Relaxed point defects in Ga3BN4 (Cm)

Each is one defect in a periodic cell, named by the atoms that it adds and removes. Nearby atoms may have rearranged, and its site needn't be the most stable one. Unless it was free, the lattice is the bulk crystal's, which may come from another functional.

N in place of one Ga atom (B10Ga29N41, charge -2), loosely relaxed in r2SCAN:
80
Lattice="3.1672 -7.6124 4.6929 3.1672 7.6124 4.6929 -4.7874 0 9.3769" pbc="T T T"
N 0.083 -0.088 1.789
Ga 1.338 -2.577 2.565
Ga 1.282 2.871 2.79
N 1.369 -4.441 3.92
N 1.363 4.53 3.904
N 1.212 -1.651 4.227
N 1.258 1.591 4.159
Ga 3.015 -1.422 4.709
Ga 3.068 1.53 4.708
B 0.056 -1.131 4.757
B 0.09 1.186 4.791
N 0.135 0.018 5.86
N 0.178 -3.564 6.119
N 0.146 3.511 6.182
N 2.862 -4.6 6.515
N -2.793 0.004 6.489
N 2.875 4.618 6.476
N 2.76 -1.548 6.562
N 2.772 1.556 6.568
Ga 1.827 3.148 6.943
Ga 1.904 6.161 6.866
Ga 2.042 -6.227 6.95
Ga 1.813 -3.131 6.984
Ga 1.811 0.009 6.976
Ga -1.157 -3.176 7.398
Ga 4.407 -1.547 7.447
Ga -1.143 0.041 7.379
Ga 4.406 1.611 7.49
Ga -1.16 3.146 7.503
N -1.028 -1.559 8.474
N 4.542 -0.003 8.618
N -1.004 1.54 8.614
N 1.859 -6.14 8.908
N 1.851 -3.045 8.939
N 1.863 -0.001 8.927
N 1.905 3.144 8.906
N 1.808 6.198 8.856
Ga 0.756 -1.519 9.329
Ga 0.821 -4.577 9.399
Ga 0.856 1.56 9.369
Ga 0.766 4.632 9.351
B -2.268 -1.542 9.468
B 3.326 3.411 9.519
B -2.295 1.464 9.69
B 3.277 -3.006 9.776
B 3.347 -0.103 9.756
N -2.244 -0.203 10.346
N -2.174 -3.075 10.484
N 3.401 -1.547 10.504
N -2.207 2.485 10.813
N 3.532 0.945 10.866
N 0.4 -4.571 11.226
N 0.391 -1.481 11.168
N 0.497 1.472 11.189
N 0.355 4.522 11.166
N -3.256 -0.472 11.456
Ga -0.62 -6.082 11.634
Ga -0.589 -3.022 11.586
Ga -0.673 0.031 11.596
Ga -0.58 2.939 11.638
Ga -0.612 6.07 11.565
Ga 2.08 -1.438 12.004
Ga 2.148 1.482 12.078
N 2.016 0.012 13.331
N 2.122 2.974 13.349
N 2.03 -2.886 13.365
N -0.55 6.054 13.485
N -0.552 -6.05 13.576
N -0.563 -2.883 13.587
N -0.627 0.045 13.568
N -0.547 3.006 13.596
Ga 3.821 0.042 14.03
Ga -1.617 4.543 14.015
Ga -1.599 -4.499 14.066
B 0.799 -2.517 14.131
B 0.796 0.093 14.307
B 0.868 3.01 14.333
N 0.881 -1.431 15.233
N 0.897 1.528 15.289
Ga 1.58 -0.007 18.674

N in place of one Ga atom (B10Ga29N41, charge -4), relaxed in r2SCAN:
80
Lattice="3.1672 -7.6124 4.6929 3.1672 7.6124 4.6929 -4.7874 0 9.3769" pbc="T T T"
Ga 0.016 0.026 0.069
N -0.243 0.046 1.867
Ga 1.24 -2.997 2.849
Ga 1.262 3.133 2.812
N 1.285 1.667 4.016
N 1.341 -4.599 4.052
N 1.267 -1.598 4.114
B 0.111 1.233 4.648
Ga 3.066 -1.481 4.682
B 0.1 -1.121 4.685
Ga 3.061 1.525 4.653
N 0.188 0.067 5.742
N 0.162 -3.588 6.199
N 0.165 3.63 6.177
N 2.852 -4.566 6.527
N 2.77 -1.518 6.544
N -2.769 0.055 6.456
N 2.764 1.597 6.517
N 2.851 4.631 6.536
Ga 1.867 -6.115 6.893
Ga 1.823 0.041 6.931
Ga 1.887 6.195 6.892
Ga 1.796 -3.087 6.972
Ga 1.797 3.159 6.978
Ga -1.087 -0.014 7.263
Ga 4.418 1.59 7.438
Ga -1.129 -3.144 7.489
Ga 4.429 -1.482 7.457
Ga -1.141 3.225 7.465
N -0.995 -1.508 8.483
N -1.033 1.566 8.456
N 4.496 0.053 8.618
N 4.505 -2.941 8.725
N 1.842 -6.096 8.876
N 1.857 -2.993 8.942
N 1.8 0.042 8.878
N 1.845 3.057 8.947
N 1.841 6.189 8.886
B -2.262 1.173 9.287
Ga 0.816 -4.532 9.385
Ga 0.75 -1.491 9.354
Ga 0.733 1.557 9.353
Ga 0.834 4.614 9.405
B -2.315 -1.324 9.628
B 3.272 0.037 9.673
B 3.291 -2.88 9.795
B 3.294 2.937 9.812
N -2.104 0.088 10.227
N 3.346 -1.349 10.568
N 3.316 1.404 10.575
N -2.209 -2.273 10.814
N -2.248 3.567 10.814
N -2.304 -3.86 10.89
N 0.42 -4.505 11.206
N 0.442 -1.446 11.192
N 0.33 1.581 11.177
N 0.445 4.644 11.223
Ga -0.622 -6.022 11.553
Ga -0.71 0.027 11.557
Ga -0.621 3.146 11.637
Ga -0.606 6.143 11.611
Ga -0.589 -2.964 11.68
Ga 2.072 -1.482 12.095
Ga 2.005 1.539 12.067
N 2.051 0.033 13.289
N 2.104 -2.925 13.424
N 2.079 2.955 13.396
N -0.51 -6.103 13.495
N -0.639 0.014 13.547
N -0.565 6.133 13.534
N -0.573 -2.973 13.631
N -0.589 3.008 13.58
Ga 3.845 0.046 14.006
Ga -1.556 -4.551 14.087
Ga -1.579 4.589 14.087
B 0.806 0.001 14.342
B 0.825 2.813 14.407
B 0.855 -2.882 14.484
N 0.887 1.364 15.228
N 0.903 -1.372 15.263

N in place of one Ga atom (B10Ga29N41, charge -6), loosely relaxed in r2SCAN:
80
Lattice="3.1672 -7.6124 4.6929 3.1672 7.6124 4.6929 -4.7874 0 9.3769" pbc="T T T"
N -0.266 0.064 1.835
Ga 1.304 3.057 2.718
Ga 1.325 -2.966 2.797
N 1.434 4.635 3.928
N 1.303 1.643 3.973
N 1.246 -4.573 4.109
N 1.198 -1.67 4.228
Ga 3.038 -1.503 4.643
B 0.123 1.229 4.624
Ga 3.102 -7.466 4.711
Ga 3.121 -4.486 4.658
B 0.062 -1.104 4.74
Ga 3.074 1.478 4.653
N 0.174 0.14 5.725
N 0.238 3.61 6.123
N 0.135 -3.691 6.268
N 2.854 -4.537 6.509
N 2.772 -1.509 6.531
N -2.789 0.089 6.498
N 2.784 1.599 6.515
N 2.879 4.636 6.552
Ga 1.855 -6.089 6.885
Ga 1.811 0.046 6.928
Ga 1.904 6.197 6.902
Ga 1.769 -3.065 6.96
Ga 1.836 3.16 7.012
Ga -1.098 0.073 7.315
Ga 4.442 -1.471 7.412
Ga 4.497 1.715 7.359
Ga -1.107 3.24 7.377
Ga -1.141 -3.146 7.532
N -0.595 -1.489 8.158
N -1.018 1.665 8.446
N 4.501 0.092 8.55
N 1.842 -6.107 8.854
N 1.948 -3.025 8.919
N 1.861 0.078 8.877
N 1.806 6.19 8.915
N 1.807 3.071 8.98
Ga 0.857 -1.492 9.304
Ga 0.841 -4.53 9.361
Ga 0.716 1.546 9.372
B -2.313 1.603 9.44
Ga 0.789 4.619 9.442
B 3.292 0.056 9.639
B 3.344 -2.918 9.735
B 3.274 2.958 9.82
B -2.683 -0.924 10.145
N -2.177 0.419 10.271
N 3.399 -1.388 10.501
N -2.21 3.223 10.545
N 3.324 1.35 10.591
N 0.438 -1.518 11.116
N 0.444 -4.489 11.162
N -2.28 -4.344 11.193
N -2.24 -1.736 11.225
N 0.343 1.491 11.204
N 0.386 4.618 11.289
Ga -0.706 -5.941 11.548
Ga -0.762 -3.001 11.539
Ga -0.811 -0.112 11.548
Ga -0.609 3.045 11.646
Ga -0.572 6.177 11.722
Ga 2.072 -1.531 12.002
Ga 2.013 1.502 12.076
N 2.074 -0.064 13.225
N 2.114 -2.943 13.368
N 2.078 2.917 13.442
N -0.59 -5.974 13.479
N -0.636 -0.049 13.52
N -0.576 -2.978 13.572
N -0.585 2.985 13.617
N -0.553 6.224 13.712
Ga 3.822 0.048 14.037
Ga -1.535 4.593 14.108
B 0.825 -0.126 14.263
B 0.86 -2.968 14.369
B 0.861 2.62 14.509
N 0.908 1.116 15.106
N 0.942 -1.539 15.254

N in place of one Ga atom (B10Ga29N41, charge +1, atomic moments summing to 0.8 μB), loosely relaxed in r2SCAN:
80
Lattice="3.1672 -7.6124 4.6929 3.1672 7.6124 4.6929 -4.7874 0 9.3769" pbc="T T T"
N -0.201 0.047 1.82
Ga 1.287 -3.077 2.651
Ga 1.287 2.975 2.667
Ga 1.399 -0.052 2.803
N 1.364 1.5 3.946
N 1.37 -1.611 3.958
N 1.285 4.473 3.955
Ga 3.099 -4.512 4.661
Ga -2.345 -0.03 4.73
Ga 3.161 1.539 4.71
Ga 3.147 4.577 4.672
B 0.11 -1.904 4.77
B 0.097 1.474 5.016
N 0.188 -3.089 5.808
N 0.183 3.085 5.847
N 0.158 0.35 6.064
N 2.801 -4.559 6.496
N 2.768 -1.474 6.542
N -2.812 -0.07 6.542
N 2.834 1.588 6.538
N 2.774 4.628 6.501
Ga 1.838 -6.104 6.943
Ga 1.821 -3.027 6.895
Ga 1.819 3.08 6.94
Ga 1.824 6.199 6.927
Ga 1.81 0.085 6.956
Ga -1.1 -3.054 7.343
Ga -1.106 3.159 7.327
Ga -1.149 0.043 7.436
Ga 4.466 1.497 7.411
Ga 4.402 -1.572 7.481
N -0.959 -1.553 8.59
N -1.117 1.635 8.582
N 4.48 3.038 8.583
N 4.579 -0.004 8.651
N 1.843 -6.12 8.908
N 1.86 -3.136 8.894
N 1.864 0.028 8.927
N 1.783 3.014 8.908
N 1.892 6.022 8.908
Ga 0.701 -4.627 9.315
Ga 0.889 -1.538 9.346
Ga 0.702 1.49 9.326
Ga 0.716 4.556 9.34
Ga -4.689 0.016 9.358
B -2.33 1.94 9.407
B 3.248 -3.469 9.456
B 3.244 3.006 9.614
B -2.167 -1.674 9.671
B 3.265 0.1 9.759
N -2.174 -3.106 10.514
N -2.221 2.954 10.517
N 3.323 1.65 10.553
N -1.875 -0.373 10.811
N 3.307 -0.998 10.853
N 0.407 -4.488 11.155
N 0.284 -1.298 11.193
N -0.558 -0.174 11.204
N 0.151 1.101 11.173
N 0.424 4.396 11.173
Ga -0.552 -6.065 11.585
Ga -0.623 2.887 11.624
Ga -0.597 -2.986 11.661
Ga -0.574 5.946 11.683
Ga 2 1.469 12.033
Ga 1.972 -1.329 12.207
N 2.074 3.028 13.215
N 2.075 -2.956 13.277
N 2.094 0.13 13.432
N -0.53 -5.987 13.546
N -0.552 -3.015 13.605
N -0.565 3.062 13.562
N -0.447 6.079 13.663
N -0.466 0.085 13.83
Ga -1.514 -1.449 14.108
B 0.839 0.483 14.231
B 0.878 3.098 14.297
B 0.856 -3.011 14.423
N 0.98 1.693 15.237
N 0.94 -2.003 15.546

N in place of one Ga atom (B10Ga29N41, charge +3, atomic moments summing to 0.8 μB), loosely relaxed in r2SCAN:
80
Lattice="3.1672 -7.6124 4.6929 3.1672 7.6124 4.6929 -4.7874 0 9.3769" pbc="T T T"
N 0.099 0.159 1.914
N 1.349 0.523 2.432
Ga 1.349 3.079 2.553
Ga 1.251 -2.913 2.69
N 1.344 1.413 3.64
N 1.305 4.474 3.917
N 1.284 -1.549 4.043
Ga 3.114 -4.52 4.617
Ga 3.093 -1.513 4.683
B 0.135 -1.07 4.735
Ga 3.136 4.501 4.673
B -0.012 1.44 4.946
N 0.209 2.89 5.73
N 0.173 0.091 5.824
N 0.177 -3.688 6.098
N 2.843 -4.592 6.456
N 2.747 -1.559 6.537
N 2.787 1.521 6.452
N 2.739 4.646 6.484
N -2.784 0.009 6.564
Ga 1.794 -3.122 6.905
Ga 1.807 0.004 6.922
Ga 1.821 3.055 6.887
Ga 1.917 -6.088 6.994
Ga 2.042 6.259 7.057
Ga -1.141 -3.222 7.365
Ga 4.404 -1.542 7.423
Ga 4.42 1.535 7.404
Ga -1.116 3.02 7.404
Ga -1.167 -0.034 7.476
N -1.025 -1.659 8.598
N 4.608 -0.014 8.649
N 4.464 3.106 8.562
N -1.032 1.515 8.661
N 1.865 3.092 8.845
N 1.793 -6.13 8.902
N 1.887 -3.17 8.91
N 1.908 -0.018 8.896
N 1.887 6.201 8.952
Ga 0.798 4.619 9.336
Ga 0.692 -4.618 9.373
B 3.246 -3.586 9.366
B -2.277 -2.023 9.421
Ga 0.843 -1.566 9.362
Ga -4.61 -0.007 9.363
Ga 0.831 1.525 9.372
B 3.256 3.357 9.47
B 3.347 -0.014 9.591
B -2.331 1.748 9.672
N -2.222 -3.062 10.548
N -2.174 3.205 10.464
N 3.454 0.785 10.95
N 3.506 -0.783 10.966
N -2.366 0.608 10.951
N 0.423 -4.552 11.2
N 0.39 -1.459 11.161
N 0.45 1.531 11.184
N 0.419 4.588 11.153
Ga -0.599 -6.057 11.635
Ga -0.566 -3.016 11.614
Ga -0.557 3.056 11.582
Ga -0.603 6.077 11.602
Ga -0.626 0.061 11.678
Ga 1.997 -1.444 12.158
Ga 2.01 1.428 12.188
N 2.159 -3.015 13.233
N 2.039 -0.027 13.426
N 2.05 2.955 13.352
N -0.537 -6.018 13.586
N -0.574 -3.006 13.558
N -0.564 -0.038 13.616
N -0.588 2.983 13.559
N -0.487 5.977 13.587
Ga -1.662 1.452 13.987
Ga 3.848 0.002 14.118
B 0.857 -3.006 14.295
B 0.824 2.859 14.312
B 0.818 -0.058 14.363
N 0.912 -1.541 15.283
N 0.913 1.531 15.298

N in place of one Ga atom (B10Ga29N41, charge -1, atomic moments summing to 0.7 μB), loosely relaxed in r2SCAN:
80
Lattice="3.1672 -7.6124 4.6929 3.1672 7.6124 4.6929 -4.7874 0 9.3769" pbc="T T T"
N 0.114 -0.065 1.736
Ga 1.311 -2.843 2.696
Ga 1.283 2.888 2.792
N 1.363 -4.466 3.932
N 1.365 4.529 3.912
N 1.279 1.546 4.108
N 1.228 -1.657 4.186
Ga 3.025 -1.424 4.706
B 0.072 -1.144 4.745
Ga 3.076 1.533 4.71
B 0.104 1.174 4.771
N 0.145 0.007 5.85
N 0.172 -3.553 6.129
N 0.142 3.492 6.158
N 2.861 -4.601 6.513
N -2.787 0.011 6.491
N 2.869 4.616 6.484
N 2.763 -1.55 6.556
N 2.763 1.559 6.564
Ga 2.003 -6.201 6.931
Ga 1.807 3.141 6.941
Ga 1.918 6.161 6.885
Ga 1.814 -3.125 6.984
Ga 1.811 0.004 6.973
Ga -1.16 -3.165 7.419
Ga 4.411 -1.558 7.437
Ga -1.146 0.034 7.392
Ga 4.399 1.581 7.477
Ga -1.157 3.15 7.492
N -1.049 -1.552 8.526
N 4.543 -0.009 8.612
N -1.014 1.547 8.619
N 1.874 -6.149 8.887
N 1.858 -3.039 8.935
N 1.863 -0.001 8.924
N 1.898 3.141 8.912
N 1.82 6.195 8.853
Ga 0.759 -1.518 9.332
Ga 0.834 -4.578 9.389
Ga 0.849 1.557 9.371
Ga 0.765 4.635 9.357
B -2.289 -1.594 9.521
B 3.297 3.394 9.546
B -2.302 1.543 9.664
B 3.284 -3.006 9.769
B 3.34 -0.102 9.751
N -2.294 -0.159 10.432
N -2.199 -3.039 10.53
N 3.419 -1.54 10.51
N 3.516 0.964 10.843
N -2.216 2.554 10.782
N 0.405 -4.556 11.21
N 0.404 -1.474 11.168
N 0.487 1.485 11.19
N 0.365 4.533 11.173
N -3.344 -0.439 11.398
Ga -0.609 -6.065 11.611
Ga -0.579 -3.009 11.586
Ga -0.641 0.031 11.619
Ga -0.583 2.958 11.633
Ga -0.603 6.075 11.57
Ga 2.093 -1.436 12.009
Ga 2.138 1.486 12.083
N 2.027 0.015 13.333
N 2.041 -2.887 13.36
N 2.119 2.978 13.359
N -0.546 6.055 13.5
N -0.544 -6.026 13.553
N -0.557 -2.881 13.584
N -0.618 0.046 13.578
N -0.547 3.009 13.595
Ga 3.832 0.04 14.033
Ga -1.615 4.545 14.026
Ga -1.575 -4.489 14.074
B 0.81 -2.526 14.134
B 0.805 0.084 14.308
B 0.861 2.981 14.325
N 0.891 -1.432 15.233
N 0.898 1.534 15.288
Ga 1.587 0.018 18.611

N in place of one Ga atom (B10Ga29N41, charge -3, atomic moments summing to 0.7 μB), relaxed in r2SCAN:
80
Lattice="3.1672 -7.6124 4.6929 3.1672 7.6124 4.6929 -4.7874 0 9.3769" pbc="T T T"
Ga 0.027 0.015 0.079
N -0.24 0.039 1.874
Ga 1.256 3.134 2.821
Ga 1.192 -3.033 2.947
N 1.36 -4.624 4.043
N 1.283 1.669 4.021
N 1.278 -1.578 4.101
Ga 3.066 -1.468 4.701
B 0.098 -1.114 4.68
B 0.108 1.237 4.651
Ga 3.053 1.523 4.659
N 0.19 0.062 5.738
N 0.169 -3.588 6.182
N 0.156 3.631 6.185
N 2.849 -4.574 6.535
N -2.77 0.054 6.452
N 2.763 1.591 6.521
N 2.874 4.619 6.54
N 2.763 -1.522 6.555
Ga 1.867 -6.124 6.901
Ga 1.817 0.038 6.936
Ga 1.888 6.187 6.89
Ga 1.796 -3.096 6.977
Ga 1.79 3.152 6.974
Ga -1.084 -0.006 7.247
Ga 4.413 1.552 7.442
Ga -1.123 -3.143 7.464
Ga 4.424 -1.488 7.462
Ga -1.151 3.222 7.468
N -0.994 -1.507 8.468
N -1.035 1.563 8.452
N 4.503 0.04 8.627
N 4.499 -2.942 8.735
N 1.834 -6.093 8.885
N 1.85 -2.995 8.949
N 1.799 0.042 8.883
N 1.85 3.055 8.943
N 1.844 6.187 8.881
Ga 0.752 -1.489 9.348
B -2.256 1.157 9.281
Ga 0.733 1.558 9.35
Ga 0.807 -4.531 9.39
Ga 0.832 4.612 9.396
B -2.269 -1.323 9.548
B 3.272 0.035 9.677
B 3.283 -2.879 9.801
B 3.286 2.921 9.818
N -2.096 0.062 10.212
N 3.338 -1.349 10.575
N 3.316 1.404 10.576
N -2.165 -2.341 10.743
N -2.303 -3.748 10.811
N -2.251 3.583 10.832
N 0.383 -4.496 11.214
N 0.425 -1.431 11.188
N 0.326 1.59 11.173
N 0.446 4.647 11.213
Ga -0.625 -6.039 11.56
Ga -0.717 0.051 11.561
Ga -0.618 3.155 11.634
Ga -0.606 6.141 11.606
Ga -0.516 -2.936 11.759
Ga 2.071 -1.475 12.099
Ga 2.003 1.538 12.062
N 2.045 0.04 13.29
N 2.09 -2.923 13.426
N 2.072 2.965 13.387
N -0.503 -6.112 13.499
N -0.549 6.123 13.533
N -0.64 0.019 13.55
N -0.592 3.009 13.585
N -0.583 -2.97 13.661
Ga 3.843 0.043 14.001
Ga -1.538 -4.57 14.106
Ga -1.595 4.593 14.08
B 0.804 0.014 14.34
B 0.814 2.819 14.355
B 0.86 -2.872 14.504
N 0.883 1.402 15.227
N 0.9 -1.357 15.27

N in place of one Ga atom (B10Ga29N41, charge -5, atomic moments summing to 0.8 μB), loosely relaxed in r2SCAN:
80
Lattice="3.1672 -7.6124 4.6929 3.1672 7.6124 4.6929 -4.7874 0 9.3769" pbc="T T T"
N -0.253 0.069 1.857
Ga 1.29 3.037 2.745
Ga 1.299 -2.941 2.768
N 1.413 4.634 3.927
N 1.294 1.629 4.012
N 1.249 -4.543 4.099
N 1.235 -1.626 4.159
Ga 3.183 -7.509 4.748
Ga 3.119 -4.502 4.665
Ga 3.056 -1.5 4.661
B 0.08 -1.128 4.722
B 0.114 1.212 4.652
Ga 3.073 1.489 4.667
N 0.169 0.079 5.768
N 0.219 3.63 6.119
N 0.115 -3.59 6.275
N 2.849 -4.538 6.517
N 2.774 -1.503 6.534
N -2.788 0.072 6.484
N 2.788 1.609 6.528
N 2.862 4.644 6.525
Ga 1.858 -6.094 6.888
Ga 1.825 0.058 6.928
Ga 1.902 6.206 6.894
Ga 1.784 -3.065 6.967
Ga 1.826 3.172 6.996
Ga -1.125 0.065 7.344
Ga 4.44 -1.465 7.43
Ga 4.479 1.69 7.405
Ga -1.106 3.231 7.383
Ga -1.184 -3.126 7.566
N -0.986 -1.456 8.516
N -1.003 1.657 8.455
N 4.51 0.088 8.577
N 1.848 -6.107 8.869
N 1.89 -2.994 8.922
N 1.82 0.058 8.869
N 1.822 6.181 8.901
N 1.825 3.082 8.971
Ga 0.774 -1.482 9.339
Ga 0.831 -4.535 9.365
Ga 0.73 1.565 9.362
Ga 0.796 4.618 9.431
B -2.288 1.609 9.514
B 3.293 0.053 9.647
B 3.328 -2.896 9.74
B -2.359 -1.092 9.745
B 3.257 2.982 9.825
N -2.119 0.322 10.259
N 3.39 -1.366 10.512
N -2.215 3.139 10.544
N 3.319 1.401 10.583
N -2.225 -1.894 11.011
N -2.288 -4.259 11.14
N 0.44 -4.507 11.172
N 0.446 -1.494 11.167
N 0.369 1.514 11.199
N 0.378 4.609 11.263
Ga -0.742 -0.04 11.55
Ga -0.67 -5.978 11.569
Ga -0.694 -3.005 11.579
Ga -0.606 3.047 11.646
Ga -0.605 6.159 11.65
Ga 2.089 -1.516 12.026
Ga 2.027 1.514 12.084
N 2.076 -0.041 13.248
N 2.107 -2.946 13.37
N 2.072 2.926 13.438
N -0.574 -5.986 13.506
N -0.631 -0.032 13.526
N -0.576 -2.987 13.581
N -0.576 2.983 13.615
N -0.552 6.197 13.588
Ga 3.841 0.043 14.033
Ga -1.534 4.602 14.087
B 0.85 -2.972 14.348
B 0.819 -0.098 14.282
B 0.848 2.665 14.475
N 0.918 -1.54 15.248
N 0.904 1.166 15.153

N in place of one B atom (B9Ga30N41, charge +2), loosely relaxed in r2SCAN:
80
Lattice="3.1672 -7.6124 4.6929 3.1672 7.6124 4.6929 -4.7874 0 9.3769" pbc="T T T"
N -0.361 -0.112 1.809
Ga 1.351 -2.957 2.637
Ga 1.303 -0.019 2.696
Ga 1.234 3.058 2.716
N 1.301 -4.481 3.922
N 1.407 -1.508 3.916
N 1.343 1.514 3.873
N 1.348 4.581 3.94
Ga 3.108 -4.608 4.683
B 0.119 -1.451 4.904
B 0.117 1.501 4.912
N 0.178 -2.979 5.811
N 0.213 -0.031 5.832
N 0.199 2.857 5.822
N 2.738 -4.622 6.5
N 2.793 -1.559 6.533
N -2.68 0.051 6.509
N 2.814 1.519 6.5
N 2.881 4.518 6.485
Ga 1.841 -0.006 6.861
Ga 1.813 3.051 6.886
Ga 1.787 5.97 6.94
Ga 1.884 -6.204 6.973
Ga 1.796 -3.073 6.952
Ga 4.463 1.653 7.321
Ga -1.067 2.983 7.324
Ga -1.146 -3.025 7.372
Ga -1.054 -0.017 7.386
Ga 4.379 -1.462 7.508
N -0.966 -1.522 8.598
N -1.014 1.494 8.599
N 4.331 0.159 8.743
N -1.126 4.426 8.692
N 1.836 -6.109 8.88
N 1.853 -3.06 8.912
N 1.874 3.152 8.894
N 1.858 6.101 8.892
N 1.976 0.146 8.966
Ga 0.762 -4.584 9.341
Ga 0.843 -1.55 9.432
Ga -4.742 -0.02 9.392
Ga 0.75 1.633 9.393
B 3.244 3.536 9.404
Ga 0.711 4.626 9.381
Ga 0.778 7.603 9.377
N 3.234 0.431 9.528
B -2.25 -1.514 9.616
B -2.286 1.424 9.616
B 3.262 -3.148 9.749
N -2.159 -2.988 10.52
N -2.196 -0.002 10.533
N -2.246 2.928 10.532
N 3.323 1.059 10.661
N 3.31 -2.116 10.875
N 0.44 -4.552 11.176
N 0.419 -1.487 11.232
N 0.4 1.556 11.201
N 0.348 4.635 11.2
Ga -0.56 -6.075 11.606
Ga -0.553 -3.043 11.608
Ga -0.597 3.085 11.628
Ga -0.583 0.019 11.654
Ga -0.593 6.208 11.657
Ga 2.016 -1.637 12.2
Ga 1.945 1.425 12.211
N 2.133 3.046 13.24
N 2.103 -0.062 13.388
N -0.57 -6.113 13.568
N -0.519 -3.155 13.611
N -0.541 0.017 13.629
N -0.55 3.053 13.567
N -0.51 6.095 13.595
Ga -1.639 1.535 14.028
Ga -1.602 4.579 14.032
B 0.834 -3.565 14.148
Ga -1.536 -1.544 14.092
B 0.882 3.072 14.293
B 0.851 0.095 14.473
N 0.971 1.726 15.23
N 0.903 -0.897 15.656

N in place of one B atom (B9Ga30N41, charge +1, atomic moments summing to 0.8 μB), loosely relaxed in r2SCAN:
80
Lattice="3.1672 -7.6124 4.6929 3.1672 7.6124 4.6929 -4.7874 0 9.3769" pbc="T T T"
N -0.372 -0.099 1.809
Ga 1.349 -2.961 2.641
Ga 1.292 -0.017 2.69
Ga 1.234 3.056 2.719
N 1.304 -4.47 3.912
N 1.407 -1.505 3.917
N 1.345 1.51 3.874
N 1.349 4.573 3.943
Ga 3.099 -4.613 4.687
B 0.121 -1.461 4.913
B 0.116 1.495 4.912
N 0.181 -2.977 5.814
N 0.215 -0.031 5.837
N 0.199 2.852 5.822
N 2.745 -4.619 6.507
N 2.795 -1.549 6.542
N -2.682 0.051 6.507
N 2.816 1.528 6.494
N 2.881 4.528 6.481
Ga 1.841 0.009 6.891
Ga 1.817 3.058 6.887
Ga 1.785 5.979 6.941
Ga 1.837 -6.195 6.953
Ga 1.804 -3.069 6.959
Ga 4.462 1.628 7.344
Ga -1.066 2.982 7.327
Ga -1.138 -3.026 7.379
Ga -1.055 -0.017 7.387
Ga 4.382 -1.447 7.53
N -0.965 -1.52 8.602
N -1.021 1.494 8.601
N 4.367 0.17 8.709
N -1.131 4.425 8.697
N 1.839 -6.11 8.878
N 1.853 -3.068 8.92
N 1.867 3.159 8.883
N 1.856 6.101 8.896
N 1.942 0.131 8.958
Ga 0.76 -4.587 9.341
Ga 0.873 -1.525 9.435
Ga 0.768 1.622 9.382
B 3.246 3.498 9.421
Ga 0.714 4.623 9.378
Ga 0.776 7.607 9.371
B -2.251 -1.515 9.616
N 3.243 0.383 9.558
B -2.29 1.42 9.614
B 3.261 -3.163 9.754
N -2.161 -2.983 10.521
N -2.196 -0.001 10.536
N -2.247 2.93 10.536
N 3.321 1.236 10.64
N 3.311 -2.143 10.899
N 0.438 -4.557 11.178
N 0.417 -1.494 11.236
N 0.403 1.552 11.195
N 0.355 4.634 11.201
Ga -0.568 -6.077 11.608
Ga -0.556 -3.045 11.604
Ga -0.589 3.079 11.623
Ga -0.578 0.02 11.654
Ga -0.594 6.206 11.656
Ga 2.013 -1.635 12.207
Ga 1.993 1.419 12.156
N 2.132 3.035 13.234
N 2.099 -0.057 13.385
N -0.575 -6.12 13.572
N -0.525 -3.159 13.611
N -0.542 0.013 13.627
N -0.548 3.05 13.561
N -0.512 6.1 13.595
Ga -1.637 1.533 14.031
Ga -1.598 4.578 14.029
Ga -1.538 -1.543 14.1
Ga -1.615 7.591 14.072
B 0.829 -3.564 14.152
B 0.887 3.052 14.284
B 0.857 0.085 14.464
N 0.969 1.724 15.228
N 0.904 -0.923 15.639

Ga in place of one N atom (B10Ga31N39, charge +2), loosely relaxed in r2SCAN:
80
Lattice="3.1672 -7.6124 4.6929 3.1672 7.6124 4.6929 -4.7874 0 9.3769" pbc="T T T"
N -0.373 0.01 1.829
Ga 1.302 -3.082 2.646
Ga 1.305 3.105 2.606
Ga 1.253 -0.01 2.76
N 1.386 -1.594 3.934
N 1.27 1.629 3.89
Ga 2.988 1.711 4.693
B 0.103 2.022 4.749
Ga 3.092 4.623 4.657
B 0.185 -2.014 4.767
Ga -1.433 -0.015 4.998
N 0.232 -3.169 5.822
N 0.177 3.185 5.795
N 0.04 0.022 6.196
N -2.926 -0.055 6.276
N 2.82 -4.556 6.457
N 2.819 -1.481 6.483
N 2.708 1.541 6.511
N 2.807 4.569 6.488
Ga 1.82 -6.067 6.904
Ga 1.862 -3.027 6.915
Ga 1.747 -0.005 6.938
Ga 1.817 6.093 6.908
Ga 1.782 3.082 6.952
Ga 4.48 -1.531 7.348
Ga -1.05 -3.086 7.391
Ga 4.318 1.557 7.446
Ga -1.115 3.005 7.35
Ga -1.209 -0.032 7.593
N 4.484 -3.026 8.556
N 4.532 -0.003 8.556
N -1.094 1.53 8.641
N 4.489 3.046 8.598
N -1.021 4.502 8.565
N -1.096 -1.583 8.666
N 1.907 -5.945 8.864
N 1.807 -3.017 8.86
N 1.851 -0.018 8.896
N 1.832 3.007 8.897
N 1.986 5.921 8.869
Ga 0.717 -4.533 9.351
Ga 0.753 -1.51 9.382
Ga 0.772 1.491 9.372
Ga 0.76 4.52 9.354
B 3.261 -2.967 9.567
B 3.273 -0.059 9.557
B -2.313 1.601 9.602
B 3.27 2.986 9.611
B -2.308 -1.559 9.705
N 3.388 -1.544 10.458
N 3.373 1.519 10.529
N -2.187 2.949 10.518
N -2.198 -3.011 10.554
N -2.235 -0.075 10.635
N 0.402 -4.58 11.175
N 0.453 -1.503 11.241
N 0.447 1.472 11.219
N 0.505 4.491 11.184
Ga -0.639 -6.064 11.579
Ga -0.539 -3.031 11.648
Ga -0.599 -0.005 11.642
Ga -0.545 3.005 11.623
Ga -0.492 5.927 11.76
Ga 2.178 -1.515 12.003
Ga 2.119 1.47 12.044
N 2.092 2.988 13.298
N -0.56 -6.077 13.544
N -0.518 -3.041 13.596
N -0.708 0.234 13.634
N -0.6 3.14 13.556
N -0.547 6.114 13.642
Ga -1.648 -4.549 14.007
Ga -1.624 -7.582 14.061
Ga -1.563 -1.496 14.059
Ga 2.01 -0.51 14.187
B 0.8 3.184 14.338
B 0.918 -3.182 14.351
B 0.495 0.678 14.369
N 0.773 1.849 15.294
N 1.084 -1.964 15.367
